Relaxed point defects in GaBO3 (R-3c)

Each is one defect in a periodic cell, named by the atoms that it adds and removes. Nearby atoms may have rearranged, and its site needn't be the most stable one. Unless it was free, the lattice is the bulk crystal's, which may come from another functional.

F in place of one O atom (B22FGa22O65, charge +1), loosely relaxed in HSE06:
110
Lattice="-2.2861 -1.3199 9.4655 -9.1444 2.6398 -4.7327 2.2861 -9.2392 -4.7327" pbc="T T T"
Ga -6.86 -3.936 -7.123
O -3.026 -7.786 -5.944
B -7.006 -6.601 -5.915
F -5.577 -6.601 -5.918
B -2.329 -6.596 -5.917
O -7.57 -5.398 -5.913
O -3.027 -5.409 -5.893
O -5.253 -3.854 -5.894
O -7.77 -2.651 -5.925
Ga -6.858 -1.352 -4.766
Ga -4.484 -5.143 -4.593
B -4.574 -7.906 -3.571
O -1.38 -7.918 -3.554
O -3.886 -6.711 -3.572
O 0.684 -6.735 -3.552
O -6.155 -5.15 -3.573
B -6.85 -3.957 -3.553
O -8.447 -1.194 -3.556
O -3.844 -1.206 -3.557
O -5.902 -0.054 -3.622
O 0.685 -9.115 -3.537
B -0.005 -7.924 -3.549
O -1.591 -5.142 -3.539
O -8.223 -3.961 -3.548
O -3.614 -3.906 -3.481
B -2.236 -3.934 -3.51
O -6.157 -2.772 -3.548
B -9.138 -0.007 -3.544
O -8.443 1.188 -3.525
Ga -6.772 1.179 -2.507
Ga -6.861 -6.6 -2.362
Ga -2.28 -6.6 -2.356
Ga -4.57 -2.612 -2.33
O -0.91 -9.24 -1.183
O -2.97 -8.051 -1.19
O -5.261 -6.469 -1.191
O -0.691 -6.469 -1.177
O -7.771 -5.283 -1.178
B -4.572 -5.279 -1.178
O -3.199 -5.282 -1.179
B -0.003 -5.28 -1.185
O -5.262 -4.089 -1.184
O -0.681 -4.088 -1.181
O -7.551 -2.498 -1.184
O -2.966 -2.501 -1.169
B -6.867 -1.311 -1.189
O -5.492 -1.301 -1.191
B -2.282 -1.311 -1.174
O -0.907 -1.312 -1.172
O -7.549 -0.109 -1.211
O -2.978 -0.123 -1.18
O -9.857 1.436 -1.184
Ga -4.56 -7.916 -0.017
Ga -0.047 -7.903 0.032
Ga -6.857 -3.961 -0.006
Ga -2.283 -3.962 0.001
Ga -9.148 -0.034 0.017
Ga -4.578 0.008 0
Ga -0.005 0.001 -0.004
O -8.234 1.344 1.131
O 0.693 -9.356 1.176
O -6.173 -7.811 1.2
O -1.618 -7.785 1.198
O -8.233 -6.626 1.231
B -6.857 -6.614 1.199
O -3.676 -6.599 1.189
B -2.301 -6.592 1.193
O -6.176 -5.425 1.186
O -1.605 -5.408 1.187
O -8.451 -3.836 1.177
O -3.888 -3.829 1.181
B -9.141 -2.645 1.178
O -5.953 -2.645 1.177
B -4.581 -2.644 1.176
O -1.365 -2.638 1.186
O -8.449 -1.455 1.182
O -3.899 -1.45 1.173
O -6.175 0.145 1.173
Ga -2.33 -1.337 2.34
Ga -2.292 -9.237 2.374
Ga -4.571 -5.276 2.364
Ga -0.003 -5.282 2.365
Ga -6.852 -1.321 2.362
O -0.691 -6.731 3.548
B -6.852 -3.973 3.547
B -2.287 -3.968 3.548
O -7.543 -2.79 3.531
O -2.972 -2.776 3.542
O -5.258 -1.194 3.544
B -9.14 0.001 3.542
O -7.767 0.009 3.531
B -4.57 -0.003 3.545
O -0.691 -9.108 3.557
O -3.242 -7.919 3.551
B -0.002 -7.919 3.551
O -2.978 -5.156 3.55
O -5.479 -3.976 3.558
O -0.912 -3.961 3.55
O -9.825 -1.19 3.55
O -9.828 1.192 3.555
Ga -2.289 -6.601 4.729
Ga -4.545 -2.639 4.727
O -1.367 -5.282 5.917
O -3.84 -4.073 5.927
O -1.587 -2.497 5.919
B -6.811 -1.344 5.873
O -3.653 -1.311 5.918
B -2.281 -1.31 5.917
O -6.166 -0.137 5.903
Ga -2.265 -3.951 7.107

F in place of one O atom (B22FGa22O65, charge -1), relaxed in HSE06:
110
Lattice="-2.2861 -1.3199 9.4655 -9.1444 2.6398 -4.7327 2.2861 -9.2392 -4.7327" pbc="T T T"
Ga -6.839 -4.004 -7.12
B -6.641 -6.734 -6.181
O -7.433 -5.502 -6.1
B -2.331 -6.621 -5.879
O -3.025 -5.418 -5.879
O -5.241 -3.853 -5.863
O -7.742 -2.65 -5.922
O -3.017 -7.785 -5.845
F -5.657 -6.543 -5.095
Ga -6.847 -1.298 -4.723
Ga -4.491 -5.161 -4.562
O -8.534 1.078 -3.889
O 0.684 -9.132 -3.611
B 0.011 -7.936 -3.573
O 0.694 -6.743 -3.589
O -8.222 -3.963 -3.581
O -8.48 -1.232 -3.567
B -4.554 -7.937 -3.453
O -1.361 -7.925 -3.534
O -1.595 -5.14 -3.533
B -6.853 -3.922 -3.49
O -3.621 -3.906 -3.467
B -2.244 -3.936 -3.507
O -6.168 -2.731 -3.528
O -3.916 -1.166 -3.535
O -5.996 0.029 -3.541
O -3.868 -6.733 -3.444
O -6.132 -5.064 -3.375
Ga -7.166 1.494 -2.455
Ga -6.833 -6.602 -2.361
Ga -2.256 -6.618 -2.341
Ga -4.594 -2.589 -2.319
O -0.935 -1.312 -1.266
O -0.878 -9.247 -1.201
O -2.941 -8.057 -1.156
O -0.64 -6.487 -1.194
O -7.771 -5.275 -1.198
O -3.184 -5.282 -1.162
B 0.033 -5.285 -1.187
O -0.671 -4.1 -1.188
O -7.543 -2.535 -1.194
O -2.984 -2.505 -1.183
B -6.883 -1.318 -1.157
O -5.504 -1.316 -1.154
B -2.299 -1.314 -1.213
O -2.985 -0.124 -1.201
O -9.792 1.386 -1.218
O -5.247 -6.452 -1.147
B -4.562 -5.269 -1.148
O -5.23 -4.068 -1.125
O -7.579 -0.159 -1.115
Ga 0.123 -7.958 -0.074
Ga -4.558 -7.925 0.007
Ga -2.311 -3.98 -0.001
Ga -6.855 -3.949 0.005
Ga -9.139 -0.01 0.003
Ga -4.592 0.023 -0.005
O 0.728 -9.374 1.145
O -6.15 -7.745 1.09
O -8.207 -6.569 1.075
B -6.838 -6.571 1.107
B -0.058 -2.706 1.052
O -1.576 -7.805 1.17
O -3.645 -6.61 1.198
B -2.267 -6.623 1.18
O -6.166 -5.373 1.2
O -1.594 -5.427 1.173
O -8.454 -3.851 1.19
O -3.891 -3.836 1.207
B -9.142 -2.661 1.187
O -1.428 -2.699 1.157
O -5.942 -2.638 1.206
B -4.566 -2.638 1.201
O -8.449 -1.48 1.18
O -3.877 -1.452 1.188
O -6.14 0.122 1.235
O -8.207 1.229 1.356
Ga -2.304 -9.224 2.346
Ga -4.576 -5.298 2.378
Ga -0.013 -5.285 2.361
Ga -6.855 -1.329 2.377
Ga -2.245 -1.339 2.361
O -0.686 -9.111 3.505
B 0.003 -7.921 3.527
O -0.691 -6.737 3.538
B -2.295 -3.974 3.548
O -0.927 -3.992 3.547
O -9.788 -1.214 3.468
B -9.123 -0.009 3.523
O -9.822 1.175 3.509
O -3.231 -7.915 3.554
O -2.989 -5.165 3.555
B -6.851 -3.974 3.573
O -5.477 -3.971 3.585
O -7.535 -2.787 3.551
O -2.975 -2.782 3.552
O -5.238 -1.191 3.567
O -7.749 -0.029 3.585
B -4.54 -0.007 3.561
Ga -2.291 -6.617 4.722
Ga -4.576 -2.625 4.745
O -1.372 -5.299 5.906
O -3.854 -4.073 5.919
O -1.593 -2.51 5.894
B -6.915 -1.296 5.941
O -3.645 -1.302 5.888
B -2.269 -1.314 5.886
O -6.194 -0.121 5.936
Ga -2.259 -3.957 7.091
Ga -2.299 -1.319 9.398

F in place of one O atom (B22FGa22O65, atomic moments summing to 0.6 μB), loosely relaxed in HSE06:
110
Lattice="-2.2861 -1.3199 9.4655 -9.1444 2.6398 -4.7327 2.2861 -9.2392 -4.7327" pbc="T T T"
Ga -6.86 -6.598 -9.449
Ga -6.869 -3.967 -7.103
B -6.98 -6.606 -6.242
O -3.003 -7.79 -5.939
B -2.312 -6.599 -5.917
O -7.561 -5.387 -5.928
O -5.252 -3.843 -5.902
O -7.775 -2.642 -5.923
F -5.44 -6.592 -5.769
Ga -6.86 -1.344 -4.757
Ga -4.522 -5.19 -4.623
O 0.654 -9.116 -3.589
O -1.388 -7.912 -3.558
B -0.014 -7.919 -3.568
O 0.678 -6.731 -3.562
O -8.455 -1.214 -3.558
O -3.864 -1.199 -3.555
O -5.922 -0.031 -3.592
O -8.436 1.144 -3.619
B -4.568 -7.91 -3.544
O -3.877 -6.718 -3.529
O -6.158 -5.138 -3.53
O -1.594 -5.141 -3.54
O -8.225 -3.954 -3.534
B -6.854 -3.953 -3.535
O -3.632 -3.925 -3.502
B -2.254 -3.941 -3.524
O -6.16 -2.766 -3.546
Ga -6.825 1.241 -2.472
Ga -6.862 -6.601 -2.369
Ga -2.278 -6.6 -2.352
Ga -4.574 -2.62 -2.34
O -0.914 -9.243 -1.2
O -2.974 -8.052 -1.183
O -5.263 -6.466 -1.171
O -0.692 -6.467 -1.184
O -7.77 -5.273 -1.185
B -4.576 -5.275 -1.168
O -3.202 -5.278 -1.173
B -0.006 -5.279 -1.186
O -5.26 -4.083 -1.172
O -0.688 -4.086 -1.183
O -7.547 -2.499 -1.176
O -2.974 -2.503 -1.177
B -6.867 -1.308 -1.187
O -5.492 -1.306 -1.186
B -2.285 -1.313 -1.184
O -0.913 -1.311 -1.185
O -7.549 -0.109 -1.212
O -2.982 -0.127 -1.196
O -9.869 1.424 -1.186
Ga -4.564 -7.919 -0.009
Ga 0.02 -7.928 0.004
Ga -6.866 -3.96 0.005
Ga -2.289 -3.964 0.001
Ga -9.16 0.023 -0.002
Ga -4.574 0.01 -0.003
O 0.688 -9.368 1.201
O -6.175 -7.796 1.198
O -1.597 -7.792 1.182
O -8.217 -6.576 1.154
B -6.85 -6.594 1.177
O -3.662 -6.607 1.187
B -2.286 -6.604 1.183
O -6.157 -5.41 1.19
O -1.604 -5.413 1.183
O -8.459 -3.828 1.186
O -3.887 -3.832 1.186
O -1.376 -2.654 1.169
B -0.002 -2.668 1.154
B -9.144 -2.635 1.178
O -5.95 -2.642 1.182
B -4.577 -2.644 1.181
O -3.892 -1.454 1.177
O -8.456 -1.443 1.171
O -6.17 0.137 1.176
O -8.225 1.328 1.186
Ga -2.283 -9.235 2.367
Ga -4.57 -5.283 2.374
Ga -0.004 -5.284 2.371
Ga -6.862 -1.32 2.357
Ga -2.298 -1.345 2.355
O -3.223 -7.922 3.548
B -6.854 -3.968 3.547
B -2.286 -3.968 3.549
O -0.915 -3.965 3.549
O -7.543 -2.78 3.539
O -2.982 -2.783 3.545
O -9.817 -1.198 3.531
O -5.262 -1.193 3.542
B -9.141 -0.001 3.541
O -7.765 0.001 3.546
B -4.571 -0.003 3.543
O -0.688 -9.109 3.551
B 0 -7.921 3.55
O -5.282 -6.725 3.573
O -0.69 -6.732 3.551
O -2.974 -5.159 3.55
O -5.48 -3.966 3.558
O -9.827 1.187 3.553
Ga -2.289 -6.602 4.731
Ga -4.559 -2.638 4.728
O -1.373 -5.28 5.914
O -3.86 -4.077 5.922
O -1.6 -2.508 5.928
B -6.832 -1.333 5.891
O -3.659 -1.314 5.908
B -2.285 -1.317 5.922
O -6.168 -0.134 5.905
Ga -2.274 -3.952 7.106
